Relaxed structures: Pm-3m KZnF3(100) on F-43m GaAs(100)

2 cells of KZnF3(100) on 2 of GaAs(100), with [01-1] along [001]; the film is strained by −1.0% and −1.0% in the plane and +1.0% along its normal. The learned potential PET-MAD placed the film on the substrate, for up to three pairs of terminations. DFT then relaxed up to 6 Å on each side of the interface, with the rest of the substrate held and the rest of the film rigid, and the same atoms of each slab alone.

The interface (16 As, 30 F, 16 Ga, 10 K and 10 Zn atoms), relaxed in r2SCAN+rVV10:
82
Lattice="3.9949 3.9949 0 -3.9949 3.9949 0 0 0 56" pbc="T T F"
Ga -3.994 3.994 7.519
As -0.006 2.286 7.614
As -0.003 5.702 7.614
Ga 1.994 1.995 9.122
Ga 1.993 5.991 9.121
As -2 3.992 10.569
As 1.999 3.991 10.568
Ga 0 0 11.977
Ga 0 3.995 11.977
As 0 1.998 13.389
As 0 5.992 13.389
Ga -1.998 1.998 14.802
Ga 1.998 1.998 14.802
As -1.998 3.995 16.214
As 1.997 3.995 16.214
Ga 0 0 17.627
Ga 0 3.995 17.627
As 0 1.998 19.039
As 0 5.992 19.039
Ga -1.998 1.998 20.451
Ga 1.998 1.998 20.451
As -1.998 3.995 21.864
As 1.997 3.995 21.864
Ga 0 0.003 23.285
Ga 0 3.997 23.264
As -0.001 2.016 24.68
As -0.001 5.98 24.679
Ga -1.999 2.002 26.103
Ga 1.997 2.002 26.103
As -2.279 4 27.558
As 2.276 4 27.558
Ga -0.001 3.997 28.041
F -0.001 3.983 29.983
Zn -2.124 4.005 30.214
Zn 2.122 4.005 30.214
F -1.98 6.001 30.269
F 1.978 6.001 30.269
F -0.001 0.027 30.638
F -1.828 4.007 32.226
F 1.826 4.007 32.226
K 0 2.04 32.286
K -0.001 5.982 32.283
F -0.001 0.016 34.195
F -1.999 2.012 34.259
F 1.997 2.012 34.259
Zn -1.992 4.01 34.258
F -0.001 4.01 34.338
Zn 1.991 4.01 34.258
K -0.001 2.013 36.286
F -1.998 4.01 36.286
F 1.997 4.01 36.286
K -0.001 6.007 36.286
F -0.001 0.015 38.323
F -1.998 2.013 38.323
F 1.997 2.013 38.323
Zn -1.998 4.01 38.323
F -0.001 4.01 38.323
Zn 1.997 4.01 38.323
K -0.001 2.013 40.36
F -1.998 4.01 40.36
F 1.997 4.01 40.36
K -0.001 6.007 40.36
F -0.001 0.015 42.397
F -1.998 2.013 42.397
F 1.997 2.013 42.397
Zn -1.998 4.01 42.397
F -0.001 4.01 42.397
Zn 1.997 4.01 42.397
K -0.003 2.008 44.396
F -1.999 4.008 44.427
F 1.996 4.008 44.427
K -0.003 6.003 44.396
F -0.005 0.012 46.429
F -2.001 2.012 46.429
F 1.994 2.012 46.429
F -0.005 4.007 46.429
Zn -2.002 4.009 46.474
Zn 1.992 4.009 46.474
K -0.004 2.01 48.325
K -0.004 6.005 48.325
F -2.004 4.008 48.48
F 1.991 4.008 48.48

The strained slab of Pm-3m KZnF3(100) alone (30 F, 10 K and 10 Zn atoms), relaxed in r2SCAN+rVV10:
50
Lattice="3.9949 3.9949 0 -3.9949 3.9949 0 0 0 32" pbc="T T F"
F -0.002 0.022 6.839
F -2 2.02 6.838
F 1.995 2.02 6.838
F -0.002 4.017 6.839
Zn -1.999 4.017 6.923
Zn 1.996 4.017 6.923
K 0 2.019 8.853
F -1.998 4.017 8.914
F 1.997 4.017 8.914
K 0 6.014 8.853
F 0.001 0.021 10.93
F -1.997 2.019 10.931
F 1.998 2.019 10.931
Zn -1.997 4.016 10.944
F 0.001 4.016 10.93
Zn 1.998 4.016 10.944
K 0.003 2.019 12.964
F -1.995 4.016 12.964
F 2 4.016 12.964
K 0.003 6.014 12.964
F 0.003 0.021 15.002
F -1.995 2.019 15.002
F 2 2.019 15.002
Zn -1.995 4.016 15.002
F 0.003 4.016 15.002
Zn 2 4.016 15.002
K 0.003 2.019 17.038
F -1.995 4.016 17.038
F 2 4.016 17.038
K 0.003 6.014 17.038
F 0.003 0.021 19.076
F -1.995 2.019 19.076
F 2 2.019 19.076
Zn -1.995 4.016 19.076
F 0.003 4.016 19.076
Zn 2 4.016 19.076
K 0 2.014 21.075
F -1.996 4.015 21.106
F 1.999 4.015 21.106
K 0 6.009 21.075
F -0.001 0.018 23.107
F -1.998 2.018 23.108
F 1.997 2.018 23.108
F -0.001 4.013 23.107
Zn -1.999 4.016 23.153
Zn 1.996 4.016 23.153
K -0.001 2.017 25.004
K -0.001 6.012 25.004
F -2 4.014 25.159
F 1.995 4.014 25.159

The interface (16 As, 30 F, 16 Ga, 10 K and 10 Zn atoms), relaxed in r2SCAN+rVV10:
82
Lattice="3.9949 3.9949 0 -3.9949 3.9949 0 0 0 56" pbc="T T F"
Ga -3.994 3.994 7.326
As -0.006 2.286 7.421
As -0.003 5.702 7.42
Ga 1.994 1.995 8.928
Ga 1.993 5.991 8.927
As -2 3.992 10.376
As 1.999 3.991 10.374
Ga 0 0 11.783
Ga 0 3.995 11.783
As 0 1.998 13.195
As 0 5.992 13.195
Ga -1.998 1.998 14.608
Ga 1.998 1.998 14.608
As -1.998 3.995 16.02
As 1.997 3.995 16.02
Ga 0 0 17.433
Ga 0 3.995 17.433
As 0 1.998 18.845
As 0 5.992 18.845
Ga -1.998 1.998 20.258
Ga 1.998 1.998 20.258
As -1.998 3.995 21.67
As 1.997 3.995 21.67
Ga 0 0 23.09
Ga 0 3.994 23.085
As -0.001 2.001 24.5
As -0.001 5.988 24.499
Ga 1.997 1.996 25.924
Ga 1.996 5.991 25.924
As -2.27 3.994 27.421
As 2.267 3.994 27.422
Ga -0.002 3.992 27.96
F -0.004 3.986 30.079
K -2.003 5.984 30.362
K 1.992 5.986 30.36
F -0.005 7.975 30.389
F 0.001 2.018 32.322
F -1.973 3.978 32.333
Zn -0.005 3.984 32.318
F 1.962 3.99 32.333
F -0.012 5.95 32.326
Zn -0.006 7.979 32.306
F -0.006 7.98 34.334
F -0.006 3.983 34.366
K -2.004 5.981 34.37
K 1.992 5.982 34.371
F -0.007 1.986 36.382
F -2.004 3.984 36.382
Zn -0.007 3.984 36.382
F 1.991 3.984 36.382
F -0.007 5.981 36.382
Zn -0.007 7.979 36.382
F -0.007 3.984 38.419
K -2.004 5.981 38.419
K 1.99 5.981 38.419
F -0.007 7.979 38.419
F -0.007 1.986 40.455
F -2.004 3.984 40.455
Zn -0.007 3.984 40.455
F 1.991 3.984 40.455
F -0.007 5.981 40.455
Zn -0.007 7.979 40.455
F -0.007 3.984 42.492
K -2.004 5.981 42.492
K 1.99 5.981 42.492
F -0.007 7.979 42.492
F -0.011 1.988 44.521
F -2.007 3.983 44.523
Zn -0.01 3.986 44.516
F 1.988 3.983 44.523
Zn 3.985 3.986 44.516
F -0.011 5.982 44.521
F -0.01 3.983 46.545
F -0.01 7.978 46.545
K 1.986 1.986 46.608
K 1.986 5.981 46.608
Zn -0.014 3.986 48.542
Zn 3.981 3.986 48.542
F -0.014 1.989 48.617
F -2.011 3.984 48.613
F 1.984 3.984 48.613
F -0.014 5.984 48.617

The strained slab of Pm-3m KZnF3(100) alone (30 F, 10 K and 10 Zn atoms), relaxed in r2SCAN+rVV10:
50
Lattice="3.9949 3.9949 0 -3.9949 3.9949 0 0 0 32" pbc="T T F"
F -0.016 3.982 6.841
F 3.979 3.982 6.841
K 1.982 1.984 6.995
K 1.982 5.979 6.995
Zn -0.016 3.983 8.848
Zn 3.979 3.983 8.848
F -0.015 1.986 8.89
F -2.012 3.981 8.89
F 1.983 3.981 8.89
F -0.015 5.981 8.89
K 1.985 1.985 10.924
F -0.013 3.982 10.893
F 3.982 3.982 10.893
K 1.985 5.979 10.924
F -0.012 1.987 12.924
F -2.009 3.984 12.924
Zn -0.012 3.984 12.924
F 1.986 3.984 12.924
Zn 3.983 3.984 12.924
F -0.012 5.981 12.924
K 1.986 1.987 14.961
F -0.012 3.984 14.961
F 3.983 3.984 14.961
K 1.986 5.981 14.961
F -0.012 1.987 16.998
F -2.009 3.984 16.998
Zn -0.012 3.984 16.998
F 1.986 3.984 16.998
Zn 3.983 3.984 16.998
F -0.012 5.981 16.998
K 1.986 1.987 19.035
F -0.012 3.984 19.035
F 3.983 3.984 19.035
K 1.986 5.981 19.035
F -0.015 1.988 21.063
F -2.012 3.984 21.065
Zn -0.015 3.986 21.058
F 1.983 3.984 21.065
Zn 3.98 3.986 21.058
F -0.016 5.983 21.063
F -0.015 3.983 23.088
F 3.98 3.983 23.088
K 1.981 1.986 23.151
K 1.981 5.981 23.151
Zn -0.019 3.986 25.084
Zn 3.976 3.986 25.084
F -0.019 1.989 25.159
F -2.016 3.984 25.155
F 1.979 3.984 25.155
F -0.019 5.984 25.159

The interface (16 As, 30 F, 16 Ga, 10 K and 10 Zn atoms), relaxed in r2SCAN+rVV10:
82
Lattice="3.9949 3.9949 0 -3.9949 3.9949 0 0 0 57.6" pbc="T T F"
As 0.002 5.972 6.852
Ga -1.498 5.989 8.637
Ga 1.494 5.989 8.644
As -1.999 3.994 9.964
As 1.998 3.991 9.965
Ga 0 0.022 11.397
Ga -0.001 3.974 11.396
As 0 1.998 12.812
As 0 5.992 12.812
Ga -1.998 1.998 14.224
Ga 1.998 1.998 14.224
As -1.998 3.995 15.637
As 1.997 3.995 15.637
Ga 0 0 17.049
Ga 0 3.995 17.049
As 0 1.998 18.462
As 0 5.992 18.462
Ga -1.998 1.998 19.874
Ga 1.998 1.998 19.874
As -1.998 3.995 21.286
As 1.997 3.995 21.286
Ga 0 0 22.699
Ga 0 3.995 22.699
As 0.035 1.997 24.126
As -0.016 5.992 24.104
Ga 1.991 5.99 25.478
Ga -1.962 5.991 25.59
As -2.043 3.934 26.967
As 1.951 4.051 26.968
Ga -0.051 0.481 28.31
Ga -0.052 3.509 28.313
As 0.7 1.994 29.938
F 1.435 5.965 32.222
Zn -0.569 1.969 32.347
F 3.446 3.944 32.353
F -0.546 3.988 32.363
Zn -0.522 5.964 32.481
F 1.487 1.967 32.589
F -0.632 1.964 34.383
K -2.538 3.967 34.399
K 1.456 3.962 34.4
F -0.441 5.964 34.463
Zn -0.546 1.965 36.439
F 1.454 1.978 36.413
F -0.554 3.959 36.45
F 3.468 3.967 36.453
F 1.461 5.945 36.499
Zn -0.536 5.96 36.474
F -0.541 1.965 38.485
K -2.538 3.962 38.485
K 1.457 3.962 38.485
F -0.541 5.96 38.485
Zn -0.541 1.965 40.522
F 1.457 1.965 40.522
F -0.541 3.962 40.522
F 3.454 3.962 40.522
Zn -0.541 5.96 40.522
F 1.457 5.96 40.522
F -0.541 1.965 42.559
K -2.538 3.962 42.559
K 1.457 3.962 42.559
F -0.541 5.96 42.559
Zn -0.541 1.965 44.596
F 1.457 1.965 44.596
F -0.541 3.962 44.596
F 3.454 3.962 44.596
Zn -0.541 5.96 44.596
F 1.457 5.96 44.596
F -0.542 1.963 46.627
K -2.541 3.958 46.595
K 1.454 3.958 46.595
F -0.542 5.958 46.627
F 1.453 1.962 48.628
F -0.543 3.962 48.629
F 3.452 3.962 48.629
F 1.453 5.957 48.628
Zn -0.545 1.964 48.674
Zn -0.545 5.959 48.674
K -2.541 3.96 50.525
K 1.454 3.96 50.525
F -0.546 1.963 50.68
F -0.546 5.958 50.68
